Crystal record: Ta2NbMo3 (R-3m)

Ta2NbMo3 was built from Hf2NbMo3 (R-3m; itself a constructed crystal) by replacing Hf by Ta.

The geometry is from r2SCAN (our DFT code, 500 eV cutoff) under symmetry constraints. Values from PBEsol (our DFT code) follow a separate relaxation.

Computing times, on virtual CPUs of a shared AMD EPYC server
Method | k-points | One run
r2SCAN (our DFT code) | 9×9×9 | 45 s on 1 CPU
PBEsol (our DFT code) | 9×9×9 | 27 s on 1 CPU
LAK (VASP) | 9×9×9 | not given
OFR2 (VASP) | 9×9×9 | not given
HSE06 (our DFT code) | 7×7×7 | 41 s on 4 CPUs
HSEsol+SOC (our DFT code) | 7×7×7 | 83 s on 16 CPUs
One run is the wall time to compute the 6-atom cell from scratch, at fixed geometry with those k-points, plus any analysis of its bands, orbitals and charges, which differs between methods.

The plasma energy is the unscreened one, from the bands' slopes on the Fermi surface, which was sampled on a fine grid of its own, and not on the k-mesh. It is not the plasmon's energy, which is shifted by transitions between bands. Among metals that have been measured, Drude fits to optical data mostly come within 10% of such values for simple and noble metals. They are up to about 40% lower for transition metals and their compounds, and lower still for strongly correlated ones. The mean over directions is a root mean square. Spin-orbit coupling can matter with Ta: in tests on metals with 5d elements, it lowered the plasma energy by 5% typically and 17% at most. The resistivity is only the part that phonons cause in a perfect, ordered crystal, by the Boltzmann equation with harmonic phonons and no thermal expansion. In tests, half of 74 compounds measured 1.1 to 2 times r2SCAN's value, or 1.2 to 2.1 times PBEsol's, in part from their defects. A quarter measured more, carbides often several times as much, and a few about a third less than was computed. Spin-orbit coupling is left out, and can matter with Ta: in tests with Ta, W, Re, Ir and Pt, leaving it out put the resistivity 4 to 36% low. The mean over directions is the inverse of the mean conductivity, and is near a polycrystal's value.

The crystal is trigonal (R-3m). Its primitive cell in POSCAR format:
Ta2NbMo3
1.0
2.6231 1.5144 4.3662
-2.6231 1.5144 4.3662
0 -3.0289 4.3662
Nb Mo Ta
1 3 2
Direct
0 0 0
0 0 0.5
0.5 0 0
0 0.5 0
0.3769 0.3769 0.3769
0.6231 0.6231 0.6231

At 0 K, r2SCAN finds no imaginary vibration in a supercell of 48 atoms. In r2SCAN it is unstable against its elements.

Method | Formation energy (eV/atom) | Volume per atom (Å³) | Resistivity from phonons at 300 K (mean over directions), in μΩ cm | Drude plasma energy (mean over directions), in eV
r2SCAN | 0.023 | 17.34 | 29.3 | 4.48
PBEsol | 0.042 | 17.01 | 34.5 | 4.24

It has no band gap in r2SCAN, and the states at the Fermi level are mainly Mo d and Ta d. It has none in HSE06 or HSEsol+SOC either.